Relaxed surfaces of YFeB2 (Pnma)

Miller indices refer to the conventional cell with roughly a = 5.8 Å, b = 5.2 Å, c = 6.2 Å. A slab's termination, or an adsorbate's site, needn't be the most stable one. Unless it was free, the lattice is the bulk crystal's, which may come from another functional.

A (101) slab (24 B, 12 Fe and 12 Y atoms), relaxed in r2SCAN:
48
Lattice="5.2134 0 0 0 8.5258 0 0 0 26.8984" pbc="T T F"
Y 1.303 1.551 7.666
Y 3.91 5.722 7.663
Fe 3.91 0.093 7.835
B 0.466 3.935 8.555
B 2.141 3.935 8.555
B 0.437 7.768 8.768
B 2.169 7.768 8.768
Fe 3.91 2.771 8.978
Fe 1.303 5.812 9.149
B 3.008 0.706 9.559
B 4.812 0.706 9.559
B 3.054 4.566 9.913
B 4.766 4.566 9.913
Y 3.91 6.957 10.611
Y 1.303 2.721 10.684
Fe 1.303 8.441 10.702
Y 3.91 1.287 11.949
Fe 3.91 4.17 11.928
Y 1.303 5.617 12.018
B 0.436 7.978 12.734
B 2.171 7.978 12.734
B 0.433 3.338 13.087
B 2.173 3.338 13.087
Fe 1.303 1.317 13.433
Fe 3.91 6.753 13.465
B 3.04 4.732 13.811
B 4.78 4.732 13.811
B 3.042 0.092 14.164
B 4.778 0.092 14.164
Y 3.91 2.453 14.88
Y 1.303 6.784 14.949
Fe 1.303 3.9 14.971
Y 3.91 5.349 16.215
Fe 3.91 8.155 16.196
Y 1.303 1.114 16.288
B 0.448 3.504 16.985
B 2.159 3.504 16.985
B 0.402 7.364 17.34
B 2.205 7.364 17.34
Fe 3.91 2.258 17.75
Fe 1.303 5.298 17.92
B 3.044 0.301 18.131
B 4.776 0.301 18.131
B 3.073 4.134 18.343
B 4.747 4.134 18.343
Fe 1.303 7.977 19.063
Y 1.303 2.349 19.235
Y 3.91 6.519 19.232

A (011) slab (24 B, 12 Fe and 12 Y atoms), relaxed in r2SCAN:
48
Lattice="5.8653 0 0 0 8.0911 0 0 0 26.5038" pbc="T T F"
Y 3.064 1.838 7.622
Y 5.734 5.883 7.622
B 5.238 3.463 8.09
B 3.56 7.509 8.091
B 5.237 2.073 8.996
B 3.561 6.119 8.997
Fe 1.125 3.329 9.099
Fe 1.808 7.375 9.098
B 0.835 1.172 9.399
B 2.098 5.217 9.398
Fe 4.938 0.011 9.475
Fe 3.86 4.057 9.475
B 0.759 0.076 10.809
B 2.174 4.121 10.809
Y 2.91 1.576 10.875
Y 0.023 5.622 10.875
Y 5.817 2.455 11.633
Y 2.981 6.5 11.633
B 3.665 3.972 11.759
B 5.133 8.017 11.759
Fe 1.07 0.032 12.987
Fe 1.862 4.078 12.987
B 3.664 2.852 13.093
B 5.134 6.897 13.093
B 2.202 1.88 13.411
B 0.731 5.926 13.411
Fe 4.003 0.654 13.517
Fe 4.795 4.7 13.517
B 2.2 0.76 14.744
B 0.732 4.806 14.744
Y 0.048 2.277 14.871
Y 2.884 6.323 14.871
Y 2.956 3.155 15.629
Y 5.842 7.201 15.629
B 3.691 0.611 15.694
B 5.107 4.657 15.695
Fe 2.006 0.675 17.029
Fe 0.927 4.721 17.029
B 5.031 3.56 17.105
B 3.767 7.606 17.105
Fe 4.74 1.402 17.405
Fe 4.058 5.448 17.405
B 0.629 2.659 17.507
B 2.304 6.705 17.507
B 0.627 1.268 18.413
B 2.305 5.314 18.414
Y 2.801 2.895 18.882
Y 0.131 6.94 18.882

A (201) slab (32 B, 16 Fe and 16 Y atoms), relaxed in r2SCAN with the first 25 atoms held:
64
Lattice="5.2134 0 0 0 13.6949 0 0 0 26.9588" pbc="T T F"
Y 1.303 2.139 11.359
Y 3.91 0.373 12.111
B 3.042 8.662 12.283
B 4.779 8.662 12.283
B 0.435 12.085 12.281
B 2.172 12.085 12.281
Y 3.91 6.158 12.615
Fe 3.91 10.681 12.596
Fe 3.91 3.087 12.95
Fe 1.303 7.529 13.17
Y 1.303 4.457 13.505
Fe 1.303 13.63 13.524
B 0.435 1.954 13.837
B 2.172 1.954 13.837
B 3.042 12.226 13.839
B 4.779 12.226 13.839
Y 1.303 10.243 14.009
Y 3.91 8.476 14.762
B 3.042 3.07 14.933
B 4.779 3.07 14.933
B 0.435 6.493 14.931
B 2.172 6.493 14.931
Fe 3.91 5.089 15.246
Y 3.91 0.567 15.265
Fe 3.91 11.19 15.6
Fe 3.91 0.586 7.888
Y 1.303 2.194 8.066
B 0.484 13.523 8.598
B 2.122 13.523 8.598
Y 3.91 5.94 9.424
B 3.051 0.741 9.742
B 4.769 0.741 9.742
B 0.466 4.002 9.731
B 2.14 4.002 9.731
Y 3.91 11.932 9.724
Fe 3.91 2.803 9.765
Fe 3.91 8.614 10.446
Fe 1.303 13.163 10.509
Y 1.303 9.975 10.779
Fe 1.303 5.558 10.882
B 0.432 7.507 11.136
B 2.175 7.507 11.136
B 3.053 4.136 11.217
B 4.767 4.136 11.217
Fe 1.303 1.962 15.834
Y 1.303 12.459 16.098
Fe 1.303 7.914 16.349
B 3.075 6.692 16.4
B 4.745 6.692 16.4
B 0.399 9.992 16.438
B 2.207 9.992 16.438
Y 1.303 4.799 16.758
B 0.437 0.732 17.464
B 2.169 0.732 17.464
Y 3.91 2.841 17.513
B 3.04 11.111 17.634
B 4.78 11.111 17.634
Fe 3.91 13.044 17.806
Y 3.91 8.604 18.013
Fe 1.303 10.016 18.255
Fe 1.303 2.021 18.833
B 3.087 0.897 18.935
B 4.733 0.897 18.935
Y 1.303 12.655 19.28

A (112) slab (40 B, 20 Fe and 20 Y atoms), relaxed in r2SCAN:
80
Lattice="7.8474 0 0 -0.9203 9.951 0 0 0 27.1943" pbc="T T F"
Fe 7.149 6.758 8.234
Y 4.146 1.473 8.33
B 1.655 9.582 8.317
Y 3.737 6.269 8.407
B 0.591 8.349 8.442
B 3.205 3.846 8.51
B 0.41 2.683 8.649
Fe 1.263 4.624 8.727
Y 5.59 9.036 8.813
Fe 1.078 0.732 8.939
Y 6.077 4.054 8.861
B 2.049 2.734 9.005
B 1.151 6.786 9.057
B 7.059 1.669 9.25
Fe 2.536 8.427 9.579
B -0.119 5.783 9.941
B 6.007 6.434 9.998
Fe 3.583 3.621 10.525
B 7.626 0.639 10.636
B 4.884 5.4 10.828
B 3.903 9.504 10.824
Fe 5.646 1.654 10.884
Y -0.105 8.202 11.027
Y 0.389 3.203 11.131
Y 2.646 0.955 11.303
Y 2.13 5.951 11.318
Fe 4.64 7.52 11.268
B 5.567 9.569 11.419
B 5.468 3.799 11.464
B 2.751 8.501 11.706
Fe 6.829 5.507 11.865
B 4.317 2.761 12.307
B 2.628 3.343 12.509
Fe 0.066 0.601 12.851
B 3.276 7.56 13.12
B 1.475 2.326 13.32
B 0.431 6.457 13.28
Y 4.848 0.14 13.427
Y 4.299 5.167 13.42
Fe 1.348 8.527 13.423
Y 6.461 2.912 13.765
Fe 1.194 4.476 13.769
Y 6.089 7.837 13.772
B 1.987 0.727 13.872
B 2.11 6.546 13.912
B 7.112 5.443 14.072
Fe 3.396 2.452 14.341
B -0.087 9.661 14.683
B 6.992 0.291 14.886
Fe 3.559 7.497 15.328
B -0.21 4.502 15.486
B 4.92 9.204 15.728
B 4.821 3.434 15.773
Y 0.815 2.097 15.889
Fe 5.748 5.484 15.924
Y 0.411 7.052 15.874
Y 2.152 9.8 16.061
Y 2.646 4.802 16.165
Fe 5.663 1.399 16.308
B 6.485 3.499 16.368
B 5.504 7.603 16.365
B 3.683 2.414 16.556
Fe 6.805 9.383 16.667
B 4.381 6.569 17.194
B 2.66 7.221 17.252
Fe 0.005 4.577 17.613
B 4.25 1.383 17.942
B 1.389 6.218 18.136
B 1.413 0.319 18.188
Fe 2.384 2.321 18.252
Y 4.311 8.949 18.331
Y 4.799 3.967 18.379
B 3.051 0.369 18.543
Fe 1.278 8.38 18.464
B -0.665 9.159 18.683
B 1.949 4.654 18.75
Y 6.652 6.735 18.785
Y 7.162 1.579 18.862
B 0.885 3.421 18.872
Fe 3.239 6.245 18.958
